Relaxed structures from a DFT study of these cases:
- a C vacancy with N in place of Si beside it near the interface of SiO2 on the polar faces of 4H-SiC
- a C vacancy near the interface of SiO2 on the polar faces of 4H-SiC

They can include metastable forms and reference structures, such as a clean host or a free molecule. Learned potentials proposed many of the starting structures, and made any amorphous part.

A periodic cell (C90H8NO63Si119, charge -3), relaxed in r2SCAN:
281
Lattice="11.0972 0 0 -0.4268 11.089 0 -0.8096 0.6209 25.9901" pbc="T T T"
C 4.055 4.63 0.501
C 4.925 1.628 0.637
C 3.164 7.62 0.622
C 7.953 1.033 0.728
C 1.877 2.375 0.746
C 0.966 5.294 0.724
C 6.151 6.857 0.695
C 8.266 9.021 0.693
C 2.311 10.552 0.747
C 10.842 0.102 0.753
C 10.005 3.044 0.773
C 7.025 3.883 0.768
C 9.175 6.059 0.809
C 0.175 8.28 0.796
C 5.298 9.808 0.773
Si 3.617 2.891 1.237
Si 2.747 5.849 1.177
Si 6.59 2.168 1.349
Si 5.733 5.123 1.301
Si 4.871 8.08 1.34
Si 1.887 8.811 1.347
Si 7.025 10.313 1.279
Si 1.452 0.654 1.377
Si 0.597 3.571 1.383
Si 8.729 4.31 1.393
Si -0.233 6.576 1.439
Si 7.847 7.314 1.357
Si 9.976 9.491 1.38
Si 4.028 11.034 1.362
Si 9.624 1.357 1.495
C 3.612 2.894 3.147
C 2.745 5.842 3.113
C 1.46 0.659 3.243
C 6.588 2.143 3.223
C 0.605 3.602 3.246
C 5.723 5.107 3.187
C 7.869 7.31 3.228
C 4.871 8.065 3.213
C 1.899 8.798 3.224
C 7.027 10.304 3.186
C 4.029 11.028 3.228
C 9.595 1.379 3.319
C 8.727 4.348 3.254
C -0.23 6.562 3.284
C 9.992 9.512 3.25
Si 5.305 3.381 3.845
Si 2.326 4.126 3.813
Si 4.444 6.333 3.838
Si 6.585 8.561 3.849
Si 6.163 0.423 3.871
Si 3.177 1.169 3.855
Si 0.205 1.887 3.921
Si 8.292 2.624 3.899
Si 10.432 4.833 3.904
Si 7.432 5.585 3.868
Si 1.488 7.066 3.861
Si 9.575 7.796 3.9
Si 3.6 9.301 3.878
Si 0.611 10.018 3.886
Si 8.719 10.743 3.908
C 6.162 0.411 5.747
C 3.175 1.168 5.733
C 5.309 3.377 5.723
C 2.322 4.135 5.692
C 7.438 5.585 5.746
C 4.452 6.335 5.732
C 1.485 7.069 5.743
C 6.584 8.554 5.731
C 0.199 1.889 5.777
C 8.292 2.622 5.761
C 10.425 4.838 5.773
C 9.578 7.798 5.769
C 3.601 9.301 5.759
C 0.614 10.019 5.765
C 8.717 10.746 5.773
Si 1.48 0.66 6.411
Si 9.578 1.39 6.401
Si 6.579 2.133 6.399
Si 3.591 2.903 6.353
Si 0.634 3.62 6.39
Si 8.709 4.341 6.411
Si 5.731 5.095 6.391
Si 2.755 5.837 6.392
Si -0.225 6.566 6.391
Si 7.857 7.316 6.384
Si 4.879 8.064 6.396
Si 1.902 8.793 6.408
Si 10.004 9.525 6.418
Si 7.004 10.27 6.414
Si 4.028 11.035 6.413
C 9.584 1.386 8.241
C 6.58 2.109 8.25
C 3.568 2.926 8.179
C 0.642 3.618 8.248
C 7.858 7.319 8.243
C 1.482 0.654 8.273
C 8.707 4.331 8.287
C 5.738 5.091 8.262
C 2.755 5.841 8.271
C -0.22 6.564 8.253
C 4.881 8.069 8.277
C 1.903 8.789 8.285
C 10.007 9.525 8.286
C 7 10.266 8.273
C 4.019 11.043 8.292
Si 9.149 6.087 8.85
Si 4.836 1.747 8.928
Si 1.925 2.386 8.933
Si 10.046 3.084 8.872
Si 6.958 3.786 8.934
Si 4.032 4.598 8.926
Si 1.059 5.324 8.923
Si 6.158 6.823 8.917
Si 3.187 7.554 8.936
Si 0.193 8.286 8.919
Si 8.285 9.043 8.927
Si 2.334 10.523 8.94
Si -0.66 11.264 8.932
Si 7.884 0.897 8.971
Si 5.296 9.817 8.95
C 8.032 0.787 10.742
C 10.102 3.059 10.722
C 9.146 6.056 10.686
C 2.006 2.343 10.786
C 6.91 3.763 10.838
C 4.094 4.529 10.794
C 1.075 5.304 10.822
C 6.163 6.852 10.802
C 3.204 7.521 10.835
C 0.195 8.252 10.8
C 8.302 8.994 10.807
C 5.291 9.848 10.844
C 2.338 10.481 10.817
C -0.604 11.243 10.812
Si 8.724 4.264 11.121
Si 4.322 2.474 11.217
Si 1.525 0.675 11.411
Si 9.583 1.376 11.411
Si 0.713 3.547 11.446
Si 5.752 5.098 11.432
Si -0.251 6.507 11.404
Si 7.887 7.273 11.398
Si 1.91 8.765 11.43
Si 10.019 9.527 11.392
Si 7.043 10.319 11.407
Si 2.812 5.738 11.457
Si 4.897 8.098 11.47
Si 3.967 11.095 11.576
N 6.15 2.704 11.706
C 8.765 4.351 12.834
C 6.554 2.309 13.194
C 1.506 0.673 13.294
C 5.815 5.127 13.318
C -0.271 6.514 13.311
C 7.911 7.273 13.3
C 1.886 8.782 13.309
C 10.023 9.549 13.267
C 7.027 10.295 13.315
C 9.59 1.447 13.418
C 0.599 3.603 13.414
C 2.801 5.834 13.37
C 4.92 8.072 13.423
C 4.016 10.96 13.489
C 3.617 2.921 13.726
Si 6.18 0.508 13.825
Si 8.334 2.867 13.803
Si 7.643 5.438 13.809
Si 9.61 7.806 13.844
Si 10.224 4.76 13.855
Si 4.552 6.319 13.937
Si 1.443 7.047 13.892
Si 0.624 10.039 13.884
Si 8.731 10.788 13.904
Si 3.193 1.177 14.035
Si 0.234 1.861 13.982
Si 5.329 3.459 14.019
Si 6.667 8.55 13.953
Si 2.294 4.149 14.066
Si 3.563 9.225 14.051
C 8.719 4.379 15.141
H 1.288 7.129 15.342
O 6.178 0.711 15.465
O 9.549 7.944 15.488
O 4.74 6.211 15.593
O 7 8.584 15.607
O 0.624 10.17 15.551
O 8.747 10.538 15.554
O 2.958 0.909 15.672
O 0.419 1.639 15.67
O 5.67 3.716 15.663
O 1.911 4.536 15.685
O 3.31 8.927 15.681
Si 8.507 9.028 16.105
Si 1.499 0.503 16.222
H 8.682 4.402 16.228
Si 5.191 4.97 16.538
Si 6.226 0.858 17.046
H 10.41 1.771 17.07
Si 2.384 5.142 17.093
Si 3.061 8.245 17.123
O 2.424 6.757 17.176
O 7.461 1.845 17.36
O 3.871 4.569 17.407
O 4.901 1.548 17.711
O 6.231 5.403 17.714
O 8.796 9.005 17.686
O 6.013 10.466 17.718
O 4.521 8.197 17.817
O 1.159 11.495 17.845
O 10.047 1.629 17.962
O 2.085 9.108 18.104
Si 8.624 2.205 18.396
O 1.496 4.605 18.354
O 8.701 3.825 18.582
Si 5.576 9.146 18.554
O 8.943 6.537 18.736
Si 8.393 8.057 18.916
Si 1.475 10.341 18.943
O 6.785 8.163 18.996
Si 4.561 2.283 19.111
O 2.986 2.62 19.292
Si 5.852 5.122 19.287
O 5.465 3.561 19.441
Si 8.677 5.139 19.52
Si 1.878 3.725 19.656
O 0.083 10.028 19.706
O 8.197 1.469 19.785
H 4.805 5.997 19.806
O 4.911 9.661 19.928
O 0.517 3.035 20.218
O 7.204 5.307 20.177
O 2.521 10.71 20.159
O 4.98 1.233 20.266
O 9.017 8.655 20.277
Si 4.078 10.831 20.629
O 9.783 4.924 20.681
Si 10.084 9.722 20.84
O 2.435 4.662 20.898
Si 8.681 1.202 21.291
Si -0.528 3.649 21.305
O 9.274 11.028 21.357
O 9.514 2.522 21.746
O 1.049 6.72 21.759
O -0.266 9.03 22.105
O 7.355 0.968 22.217
Si 1.652 5.269 22.183
O 4.525 10.713 22.189
O 0.403 4.251 22.513
Si 0.18 7.642 22.769
Si 5.623 11.544 23.058
O 9.955 6.79 23.203
O 2.53 5.535 23.516
O 5.219 1.581 23.835
O 8.831 4.45 24.09
O 1.13 7.918 24.055
O 4.078 3.698 24.211
O 9.764 2.025 24.313
O 5.076 5.985 24.307
O 3.927 8.173 24.263
O 6.665 8.245 24.273
O 2.38 10.108 24.323
O 8.698 10.373 24.326
O 6.154 10.647 24.278
O -0.006 11.231 24.325
O 2.619 1.57 24.354
Si 9.583 5.868 24.474
Si 3.671 5.177 24.618
Si 4.065 2.204 24.754
Si 5.313 7.508 24.826
Si 2.435 8.556 24.773
Si 7.304 9.671 24.836
Si 1.494 11.31 24.903
Si 9.627 11.619 24.889
Si 8.795 3.114 25.046
O 7.443 2.131 25.313
O -0.098 5.666 25.278
O 8.533 6.75 25.346
H 0.986 3.008 25.642
H 6.249 4.493 25.665
H -0.654 8.853 25.691
H 4.46 10.437 25.671

A periodic cell (C90H8NO63Si119, charge -3), relaxed in r2SCAN:
281
Lattice="11.0972 0 0 -0.4268 11.089 0 -0.8096 0.6209 25.9901" pbc="T T T"
C 4.078 4.647 0.492
C 4.951 1.646 0.636
C 3.188 7.638 0.615
C 10.87 0.122 0.748
C 7.979 1.052 0.723
C 1.908 2.392 0.739
C 0.992 5.313 0.713
C 6.174 6.874 0.686
C 8.292 9.04 0.687
C 2.338 10.572 0.745
C 10.033 3.064 0.764
C 7.051 3.902 0.759
C 9.201 6.08 0.799
C 0.203 8.303 0.782
C 5.322 9.826 0.774
Si 3.645 2.909 1.236
Si 2.775 5.867 1.172
Si 6.617 2.188 1.344
Si 5.757 5.141 1.293
Si 7.872 7.333 1.348
Si 4.895 8.096 1.337
Si 1.915 8.831 1.342
Si 7.05 10.333 1.276
Si 1.48 0.674 1.374
Si 0.628 3.588 1.369
Si 8.756 4.331 1.382
Si -0.205 6.6 1.423
Si 10.003 9.511 1.372
Si 4.055 11.054 1.364
Si 9.652 1.376 1.486
C 3.647 2.913 3.147
C 2.78 5.86 3.11
C 1.493 0.679 3.24
C 6.618 2.165 3.218
C 0.645 3.618 3.229
C 8.761 4.37 3.241
C 5.753 5.125 3.179
C 7.897 7.333 3.219
C 4.9 8.083 3.211
C 1.931 8.82 3.218
C 10.022 9.533 3.242
C 7.054 10.326 3.183
C 4.06 11.049 3.231
C 9.627 1.398 3.309
C -0.194 6.589 3.264
Si 5.34 3.403 3.849
Si 2.363 4.143 3.811
Si 4.48 6.35 3.842
Si 6.612 8.584 3.843
Si 6.193 0.449 3.875
Si 3.209 1.191 3.858
Si 0.237 1.908 3.911
Si 8.325 2.645 3.884
Si 10.48 4.858 3.873
Si 7.462 5.607 3.855
Si 1.525 7.086 3.852
Si 9.606 7.815 3.886
Si 3.632 9.322 3.878
Si 0.643 10.038 3.88
Si 8.748 10.763 3.897
C 3.209 1.189 5.739
C 8.333 2.647 5.74
C 5.349 3.401 5.731
C 2.37 4.149 5.692
C 10.492 4.866 5.724
C 7.475 5.609 5.729
C 4.498 6.349 5.744
C 1.53 7.089 5.733
C 6.612 8.58 5.726
C 6.196 0.446 5.757
C 0.233 1.909 5.768
C 9.611 7.818 5.756
C 3.636 9.325 5.759
C 0.645 10.04 5.76
C 8.746 10.766 5.764
Si 8.778 4.378 6.343
Si 1.512 0.682 6.407
Si 9.61 1.412 6.378
Si 6.622 2.176 6.415
Si 3.639 2.918 6.375
Si 0.679 3.642 6.371
Si 5.785 5.107 6.417
Si 2.798 5.851 6.393
Si -0.181 6.587 6.366
Si 7.886 7.338 6.37
Si 4.909 8.084 6.399
Si 1.937 8.813 6.401
Si 10.033 9.543 6.402
Si 7.031 10.294 6.404
Si 4.062 11.062 6.426
C 9.614 1.401 8.228
C 3.625 2.93 8.205
C 0.693 3.631 8.231
C 8.83 4.388 8.163
C -0.173 6.595 8.228
C 7.877 7.345 8.229
C 1.505 0.674 8.275
C 6.641 2.178 8.276
C 5.809 5.096 8.308
C 2.8 5.85 8.274
C 4.906 8.089 8.283
C 1.93 8.811 8.277
C 10.026 9.544 8.273
C 7.024 10.29 8.277
C 4.051 11.07 8.303
Si 10.092 3.119 8.835
Si 9.194 6.123 8.799
Si 7.903 0.933 8.895
Si 1.97 2.406 8.928
Si 1.091 5.342 8.906
Si 6.175 6.837 8.934
Si 3.206 7.569 8.934
Si 0.217 8.309 8.901
Si 8.3 9.057 8.906
Si 2.357 10.54 8.94
Si -0.639 11.279 8.907
Si 4.9 1.771 9.032
Si 7.177 3.864 8.992
Si 4.081 4.596 8.951
Si 5.3 9.836 8.958
C 9.12 6.092 10.637
C 10.082 3.09 10.686
C 7.874 0.942 10.819
C 1.998 2.357 10.803
C 4.067 4.529 10.823
C 1.059 5.32 10.8
C 6.13 6.867 10.817
C 3.178 7.537 10.833
C 0.163 8.265 10.781
C 8.266 9.056 10.794
C 2.279 10.476 10.816
C -0.68 11.26 10.793
Si 8.548 4.282 10.906
C 5.247 9.873 10.859
N 6.8 1.933 10.954
Si 1.48 0.677 11.404
Si 9.594 1.44 11.437
Si 4.06 2.534 11.371
Si 0.674 3.566 11.413
Si 2.802 5.754 11.45
Si -0.29 6.512 11.355
Si 7.847 7.286 11.371
Si 1.872 8.762 11.425
Si 9.99 9.533 11.386
Si 5.78 5.02 11.452
Si 4.866 8.092 11.48
Si 6.977 10.3 11.451
Si 3.896 11.105 11.593
C 6.095 2.35 11.962
C 8.541 4.256 12.67
C 1.442 0.653 13.283
C -0.351 6.482 13.253
C 7.856 7.245 13.274
C 1.821 8.749 13.31
C 9.972 9.53 13.261
C 6.969 10.265 13.346
C 9.54 1.434 13.415
C 0.525 3.593 13.373
C 5.731 5.075 13.379
C 2.739 5.818 13.364
C 4.867 8.037 13.433
C 6.472 2.158 13.466
C 3.947 10.909 13.519
C 3.547 2.894 13.627
Si 10.102 4.72 13.69
Si 7.554 5.394 13.745
Si 8.254 2.832 13.803
Si 9.549 7.773 13.824
Si 1.362 7.008 13.872
Si 0.573 10.018 13.883
Si 8.684 10.761 13.913
Si 6.088 0.388 13.995
Si 3.13 1.144 14.012
Si 0.18 1.854 13.971
Si 2.22 4.14 14.04
Si 4.486 6.284 13.952
Si 6.612 8.5 13.956
Si 5.249 3.416 14.096
Si 3.498 9.177 14.065
C 8.698 4.368 15.014
H 1.189 7.074 15.322
O 9.504 7.913 15.471
O 0.59 10.173 15.548
O 4.65 6.2 15.626
O 6.951 8.534 15.605
O 8.702 10.498 15.561
O 5.627 11.46 15.63
O 2.898 0.955 15.658
O 0.363 1.636 15.659
O 5.523 3.676 15.732
O 1.906 4.481 15.68
O 3.244 8.874 15.694
H 8.753 4.422 16.098
Si 8.454 8.982 16.105
Si 1.454 0.51 16.218
Si 5.104 4.971 16.583
H 10.358 1.749 17.04
Si 2.313 5.113 17.102
Si 3.007 8.204 17.142
Si 6.175 0.73 17.164
O 2.325 6.731 17.188
O 7.397 1.769 17.352
O 3.8 4.587 17.48
O 6.173 5.376 17.74
O 8.703 8.944 17.691
O 4.84 1.456 17.759
O 4.471 8.149 17.84
O 1.133 11.488 17.839
O 9.992 1.59 17.928
O 6.01 10.407 17.941
O 2.052 9.094 18.118
O 1.418 4.538 18.343
Si 8.574 2.169 18.369
O 8.652 3.792 18.524
O 8.895 6.491 18.732
Si 5.507 9.05 18.667
Si 8.336 8.002 18.937
Si 1.433 10.332 18.943
Si 4.519 2.216 19.149
O 6.727 8.073 19.088
O 2.952 2.577 19.313
Si 5.817 5.058 19.314
O 5.44 3.491 19.443
Si 8.643 5.082 19.498
Si 1.837 3.682 19.654
O 0.025 10.019 19.671
O 8.168 1.464 19.778
H 4.777 5.92 19.868
O 4.783 9.526 20.027
O 0.494 2.975 20.236
O 7.182 5.226 20.184
O 2.455 10.696 20.184
O 4.947 1.158 20.294
O 8.997 8.61 20.277
O 9.763 4.866 20.645
Si 4.011 10.77 20.68
Si 10.052 9.697 20.824
O 2.399 4.64 20.877
Si 8.649 1.178 21.28
Si -0.551 3.612 21.308
O 9.23 10.996 21.337
O 1.052 6.713 21.748
O 9.486 2.49 21.755
O -0.262 9.029 22.08
O 7.321 0.939 22.195
Si 1.637 5.255 22.173
O 4.478 10.69 22.236
O 0.379 4.245 22.503
Si 0.196 7.649 22.756
Si 5.603 11.53 23.063
O 9.971 6.801 23.192
O 2.531 5.514 23.499
O 5.229 1.589 23.835
O 1.156 7.935 24.032
O 8.849 4.467 24.083
O 4.111 3.714 24.209
O 9.793 2.047 24.311
O 5.082 6.006 24.29
O 3.947 8.196 24.255
O 6.687 8.259 24.266
O 2.396 10.127 24.319
O 8.711 10.4 24.318
O 6.16 10.654 24.286
O 0.014 11.245 24.321
O 2.634 1.593 24.353
Si 9.604 5.883 24.467
Si 3.683 5.189 24.605
Si 4.082 2.222 24.756
Si 5.331 7.525 24.817
Si 2.455 8.575 24.765
Si 7.323 9.687 24.832
Si 1.513 11.33 24.902
Si 9.649 11.638 24.884
Si 8.818 3.131 25.04
O 7.468 2.147 25.306
O -0.073 5.686 25.266
O 8.558 6.771 25.336
H 1.024 3.021 25.634
H 6.271 4.509 25.655
H -0.622 8.885 25.678
H 4.48 10.456 25.672

A periodic cell (C90H8NO63Si119, charge -3), relaxed in r2SCAN:
281
Lattice="11.0972 0 0 -0.4268 11.089 0 -0.8096 0.6209 25.9901" pbc="T T T"
C 4.059 4.633 0.499
C 4.931 1.632 0.634
C 3.167 7.622 0.619
C 7.958 1.04 0.728
C 1.882 2.379 0.747
C 0.969 5.298 0.722
C 6.157 6.86 0.689
C 8.272 9.025 0.692
C 2.313 10.559 0.746
C 10.846 0.108 0.754
C 10.011 3.05 0.775
C 7.031 3.888 0.765
C 9.179 6.065 0.805
C 0.176 8.287 0.787
C 5.301 9.814 0.768
Si 3.621 2.894 1.236
Si 2.75 5.85 1.176
Si 6.595 2.174 1.348
Si 5.737 5.127 1.299
Si 4.877 8.084 1.331
Si 1.888 8.815 1.34
Si 7.029 10.319 1.274
Si 1.455 0.66 1.381
Si 0.604 3.575 1.387
Si 8.733 4.316 1.392
Si -0.229 6.584 1.433
Si 7.851 7.32 1.355
Si 9.979 9.497 1.381
Si 4.031 11.04 1.36
Si 9.628 1.363 1.495
C 3.615 2.896 3.148
C 2.745 5.84 3.113
C 1.46 0.667 3.249
C 6.59 2.15 3.221
C 5.724 5.109 3.184
C 7.871 7.319 3.226
C 4.878 8.069 3.199
C 1.896 8.802 3.214
C 7.032 10.311 3.18
C 4.03 11.033 3.225
C 9.597 1.385 3.319
C 0.615 3.605 3.252
C 8.732 4.355 3.252
C -0.227 6.572 3.276
C 9.993 9.52 3.251
Si 5.304 3.382 3.849
Si 2.337 4.122 3.831
Si 4.443 6.341 3.825
Si 6.587 8.573 3.847
Si 6.168 0.428 3.864
Si 3.178 1.176 3.859
Si 0.2 1.894 3.932
Si 8.294 2.63 3.897
Si 10.444 4.844 3.895
Si 7.433 5.593 3.861
Si 1.492 7.069 3.856
Si 9.577 7.803 3.897
Si 3.6 9.297 3.856
Si 0.614 10.024 3.886
Si 8.72 10.752 3.91
C 6.166 0.416 5.735
C 3.173 1.167 5.739
C 5.304 3.376 5.73
C 2.34 4.119 5.727
C 7.435 5.596 5.735
C 4.445 6.345 5.707
C 1.489 7.07 5.738
C 6.587 8.572 5.736
C 3.599 9.287 5.721
C 0.184 1.897 5.796
C 8.291 2.632 5.757
C 10.444 4.853 5.754
C 9.579 7.808 5.767
C 0.615 10.028 5.767
C 8.718 10.758 5.779
Si 1.473 0.671 6.417
Si 9.556 1.399 6.423
Si 6.576 2.136 6.397
Si 3.612 2.876 6.41
Si 0.635 3.63 6.397
Si 8.729 4.361 6.377
Si 5.714 5.109 6.364
Si 2.762 5.838 6.396
Si -0.219 6.579 6.385
Si 7.857 7.327 6.38
Si 4.877 8.067 6.38
Si 1.908 8.797 6.397
Si 10.005 9.535 6.417
Si 7.008 10.292 6.427
Si 4.027 11.008 6.371
C 6.568 2.148 8.244
C 8.745 4.365 8.217
C 5.699 5.118 8.209
C -0.212 6.592 8.248
C 7.855 7.336 8.24
C 4.018 10.971 8.199
C 1.462 0.678 8.284
C 9.542 1.397 8.295
C 3.609 2.856 8.288
C 0.64 3.632 8.261
C 2.763 5.834 8.283
C 4.887 8.066 8.258
C 1.906 8.799 8.27
C 10.004 9.543 8.287
C 7.009 10.31 8.308
Si 6.989 3.891 8.85
Si 9.159 6.115 8.845
Si 1.912 2.401 8.945
Si 10.026 3.117 8.868
Si 4.04 4.568 8.936
Si 1.054 5.351 8.921
Si 6.151 6.823 8.908
Si 3.194 7.57 8.925
Si 0.205 8.315 8.916
Si 8.283 9.058 8.926
Si 5.297 9.799 8.942
Si 2.339 10.541 8.93
Si -0.682 11.281 8.932
Si 7.798 0.979 9.016
Si 4.893 1.554 8.97
C 7.035 4.053 10.582
C 10.042 3.116 10.718
C 9.207 6.156 10.685
C 1.878 2.423 10.837
C 4.051 4.538 10.835
C 1.062 5.357 10.823
C 6.137 6.884 10.796
C 3.204 7.58 10.822
C 0.233 8.339 10.8
C 8.307 9.041 10.809
C 5.308 9.887 10.817
C 2.361 10.616 10.776
C -0.717 11.301 10.815
C 7.745 0.959 11.016
Si 8.697 4.379 11.075
Si 5.802 5.067 11.347
Si 4.765 0.55 11.383
Si 1.483 0.683 11.404
Si 2.791 5.824 11.45
Si -0.229 6.598 11.399
Si 7.878 7.297 11.384
Si 1.961 8.894 11.404
Si 10.016 9.556 11.402
Si 9.523 1.463 11.485
Si 0.597 3.633 11.456
Si 4.896 8.158 11.456
Si 7.011 10.263 11.48
Si 3.595 2.77 11.601
N 6.504 1.428 11.823
C 8.752 4.343 12.805
C 5.822 5.074 13.241
C 1.49 0.688 13.283
C 6.633 2.055 13.287
C -0.264 6.542 13.312
C 7.911 7.257 13.298
C 1.904 8.826 13.288
C 10.031 9.558 13.28
C 0.564 3.632 13.42
C 2.79 5.868 13.36
C 4.928 8.066 13.416
C 7.046 10.23 13.37
C 4.051 11.027 13.447
C 9.593 1.449 13.45
C 3.549 2.957 13.559
Si 8.338 2.856 13.81
Si 10.191 4.788 13.844
Si 7.631 5.419 13.774
Si 9.608 7.81 13.85
Si 5.367 3.374 13.855
Si 4.567 6.294 13.889
Si 1.449 7.102 13.883
Si 0.637 10.055 13.882
Si 8.736 10.768 13.937
Si 6.186 0.382 13.976
Si 3.197 1.151 13.986
Si 0.231 1.878 13.993
Si 6.673 8.505 13.981
Si 3.588 9.283 13.997
Si 2.241 4.214 14.058
C 8.688 4.38 15.126
H 1.308 7.185 15.337
O 5.603 3.549 15.519
O 4.8 6.107 15.535
O 9.557 7.94 15.494
O 0.674 10.206 15.547
O 6.136 0.374 15.628
O 2.95 1.042 15.637
O 7.003 8.536 15.637
O 3.343 8.958 15.646
O 8.755 10.517 15.588
O 0.411 1.656 15.678
O 1.915 4.542 15.679
Si 8.502 9.002 16.128
Si 1.527 0.545 16.216
H 8.65 4.4 16.213
Si 5.217 4.822 16.434
H 10.387 1.689 17.056
Si 2.439 5.133 17.081
O 2.526 6.744 17.141
Si 3.116 8.259 17.082
Si 6.239 0.749 17.155
O 3.901 4.472 17.333
O 7.427 1.829 17.362
O 6.287 5.198 17.602
O 8.776 8.961 17.71
O 4.883 1.446 17.752
O 4.577 8.219 17.778
O 1.211 11.495 17.835
O 10.017 1.522 17.941
O 6.12 10.45 17.964
O 2.12 9.092 18.075
Si 8.622 2.159 18.381
O 1.565 4.612 18.356
O 8.77 3.777 18.546
O 8.968 6.488 18.719
Si 5.601 9.081 18.651
Si 8.403 7.997 18.935
Si 1.493 10.315 18.922
Si 4.553 2.201 19.142
O 6.794 8.067 19.067
Si 5.872 5.019 19.185
O 2.988 2.579 19.317
O 5.466 3.479 19.441
Si 8.695 5.084 19.489
H 4.823 5.937 19.624
Si 1.901 3.713 19.66
O 0.086 9.997 19.658
O 8.187 1.464 19.786
O 4.858 9.524 20.013
O 7.202 5.233 20.097
O 0.52 3.039 20.192
O 2.512 10.663 20.168
O 4.981 1.15 20.292
O 9.053 8.592 20.284
O 9.762 4.884 20.688
Si 4.064 10.754 20.669
Si -0.993 9.691 20.813
O 2.453 4.64 20.909
Si 8.685 1.168 21.281
Si -0.523 3.621 21.299
O 9.273 10.989 21.316
O 9.541 2.473 21.742
O 1.052 6.696 21.753
O -0.228 9.026 22.082
O 7.361 0.932 22.21
Si 1.657 5.249 22.186
O 4.52 10.674 22.229
O 0.409 4.226 22.505
Si 0.194 7.635 22.759
Si 5.626 11.531 23.064
O 9.962 6.795 23.198
O 2.527 5.524 23.52
O 5.226 1.586 23.821
O 1.143 7.91 24.045
O 8.835 4.456 24.088
O 4.092 3.701 24.21
O 2.628 1.572 24.349
O 9.767 2.033 24.316
O 5.077 5.991 24.3
O 3.932 8.18 24.261
O 6.668 8.254 24.266
O 2.375 10.109 24.322
O 8.705 10.379 24.323
O 6.162 10.659 24.299
O -0.003 11.243 24.322
Si 9.586 5.875 24.471
Si 3.677 5.177 24.618
Si 4.074 2.206 24.749
Si 5.318 7.513 24.821
Si 2.439 8.557 24.771
Si 7.313 9.674 24.838
Si 1.496 11.317 24.902
Si 9.631 11.626 24.89
Si 8.798 3.122 25.048
O 7.444 2.143 25.313
O -0.097 5.67 25.277
O 8.534 6.758 25.34
H 0.989 3.011 25.643
H 6.255 4.498 25.662
H -0.659 8.864 25.683
H 4.461 10.448 25.666
